Relaxed surfaces of Sr2RhZn (P21/m)

Miller indices refer to the conventional cell with roughly a = 6.3 Å, b = 4.4 Å, c = 9.0 Å, beta = 110.0°. A slab's termination, or an adsorbate's site, needn't be the most stable one. Unless it was free, the lattice is the bulk crystal's, which may come from another functional.

A (10-1) slab (4 Rh, 8 Sr and 4 Zn atoms), relaxed in r2SCAN:
16
Lattice="4.3113 0 0 0 8.9456 0 0 0 24.565" pbc="T T F"
Sr 3.234 3.129 7.688
Sr 3.234 7.997 7.687
Zn 1.078 5.564 8.475
Rh 1.078 1.096 8.951
Rh 3.234 5.569 9.697
Zn 3.234 1.085 10.154
Sr 1.078 3.492 10.918
Sr 1.078 7.631 10.92
Sr 3.234 0.897 13.647
Sr 3.234 5.704 13.645
Zn 1.078 3.305 14.411
Rh 1.078 7.766 14.868
Rh 3.234 3.294 15.614
Zn 3.234 7.772 16.09
Sr 1.078 1.261 16.877
Sr 1.078 5.338 16.878

A (10-1) slab with Sr2 beyond the crystal's formula (8 Rh, 18 Sr and 8 Zn atoms), relaxed in r2SCAN:
34
Lattice="4.3113 0 0 0 17.8912 0 0 0 29.7056" pbc="T T F"
Sr 1.078 1.055 7.892
Sr 3.234 3.407 10.222
Sr 3.234 16.665 10.269
Sr 3.234 8.036 10.356
Sr 3.234 12.066 10.355
Rh 1.078 1.098 11.007
Zn 1.078 5.703 11.209
Zn 1.078 14.394 11.238
Rh 1.078 10.055 11.612
Zn 3.234 1.08 12.363
Rh 3.234 5.607 12.425
Rh 3.234 14.456 12.472
Zn 3.234 10.053 12.835
Sr 1.078 3.391 13.396
Sr 1.078 16.641 13.5
Sr 1.078 7.71 13.643
Sr 1.078 12.382 13.629
Sr 3.234 0.953 16.076
Sr 3.234 5.625 16.062
Sr 3.234 14.586 16.206
Sr 3.234 9.944 16.309
Zn 1.078 3.282 16.87
Rh 1.078 16.77 17.234
Rh 1.078 7.728 17.281
Zn 1.078 12.256 17.342
Rh 3.234 3.281 18.094
Zn 3.234 7.632 18.496
Zn 3.234 16.833 18.468
Rh 3.234 12.238 18.698
Sr 1.078 5.299 19.35
Sr 1.078 1.27 19.35
Sr 1.078 14.562 19.437
Sr 1.078 9.928 19.483
Sr 3.234 12.28 21.814

A (10-1) slab with Sr4Zn2 beyond the crystal's formula (6 Rh, 16 Sr and 8 Zn atoms), relaxed in r2SCAN:
30
Lattice="8.6227 0 0 0 8.9456 0 0 0 24.565" pbc="T T F"
Sr 7.424 3.245 7.638
Sr 7.426 7.886 7.64
Sr 3.337 3.241 7.65
Sr 3.337 7.889 7.656
Zn 1.073 5.563 8.469
Zn 5.38 5.569 8.585
Rh 5.385 1.099 8.823
Rh 3.192 5.572 9.75
Rh 7.574 5.572 9.741
Zn 3.333 1.078 10.146
Zn 7.439 1.076 10.14
Sr 1.065 3.448 10.923
Sr 5.392 3.479 10.941
Sr 1.061 7.668 10.94
Sr 5.399 7.643 10.962
Sr 3.231 0.91 13.624
Sr 7.557 0.941 13.642
Sr 3.223 5.693 13.603
Sr 7.562 5.667 13.625
Zn 1.184 3.314 14.425
Zn 5.289 3.311 14.419
Rh 1.049 7.763 14.824
Rh 5.431 7.763 14.815
Rh 3.238 3.291 15.742
Zn 3.243 7.767 15.98
Zn 7.549 7.772 16.096
Sr 1.199 1.145 16.927
Sr 5.286 1.149 16.915
Sr 1.196 5.45 16.925
Sr 5.286 5.446 16.909

A (10-1) slab with Sr6 beyond the crystal's formula (6 Rh, 18 Sr and 6 Zn atoms), relaxed in r2SCAN:
30
Lattice="4.3113 0 0 0 17.8912 0 0 0 30.4327" pbc="T T F"
Sr 3.234 6.855 7.484
Sr 3.234 2.565 8.168
Zn 1.078 4.932 8.707
Rh 3.234 5.143 9.953
Sr 1.078 17.054 10.927
Sr 1.078 7.295 10.959
Sr 1.078 3.275 11.304
Sr 3.234 10.027 13.386
Sr 3.234 5.535 13.632
Sr 3.234 14.587 13.556
Sr 3.234 0.946 13.83
Rh 1.078 7.812 14.384
Zn 1.078 12.318 14.487
Rh 1.078 16.693 14.66
Zn 1.078 3.225 14.751
Zn 3.234 7.832 15.681
Rh 3.234 12.256 15.773
Zn 3.234 16.631 15.946
Rh 3.234 3.246 16.049
Sr 1.078 10.111 16.603
Sr 1.078 5.523 16.801
Sr 1.078 14.362 16.877
Sr 1.078 1.031 17.047
Sr 3.234 7.782 19.129
Sr 3.234 3.763 19.473
Sr 3.234 11.895 19.505
Rh 1.078 5.914 20.479
Zn 3.234 6.126 21.726
Sr 1.078 8.492 22.265
Sr 1.078 4.203 22.949

A (10-1) slab with Sr2 beyond the crystal's formula (4 Rh, 10 Sr and 4 Zn atoms), relaxed in r2SCAN:
18
Lattice="4.3113 0 0 0 8.9456 0 0 0 29.7056" pbc="T T F"
Sr 1.078 1.068 7.941
Sr 3.234 3.375 10.305
Sr 3.234 7.768 10.347
Rh 1.078 1.103 11.074
Zn 1.078 5.583 11.386
Zn 3.234 1.089 12.458
Rh 3.234 5.536 12.591
Sr 1.078 3.315 13.512
Sr 1.078 7.784 13.635
Sr 3.234 5.552 16.071
Sr 3.234 1.075 16.194
Rh 1.078 7.8 17.115
Zn 1.078 3.301 17.248
Zn 3.234 7.753 18.32
Rh 3.234 3.287 18.631
Sr 1.078 1.015 19.401
Sr 1.078 5.568 19.359
Sr 3.234 3.321 21.764

A (10-1) slab with Sr4 beyond the crystal's formula (4 Rh, 12 Sr and 4 Zn atoms), relaxed in r2SCAN:
20
Lattice="4.3113 0 0 0 8.9456 0 0 0 30.4327" pbc="T T F"
Sr 3.234 4.264 7.195
Sr 3.234 8.614 8.086
Zn 1.078 6.179 8.55
Rh 3.234 5.876 9.756
Sr 1.078 3.547 10.533
Sr 1.078 7.649 11.3
Sr 3.234 1.093 13.61
Sr 3.234 5.488 13.577
Rh 1.078 7.769 14.547
Zn 1.078 3.305 14.625
Zn 3.234 7.752 15.808
Rh 3.234 3.288 15.885
Sr 1.078 1.019 16.823
Sr 1.078 5.569 16.855
Sr 3.234 3.408 19.132
Sr 3.234 7.511 19.9
Rh 1.078 5.182 20.677
Zn 3.234 4.879 21.882
Sr 1.078 2.443 22.347
Sr 1.078 6.794 23.237
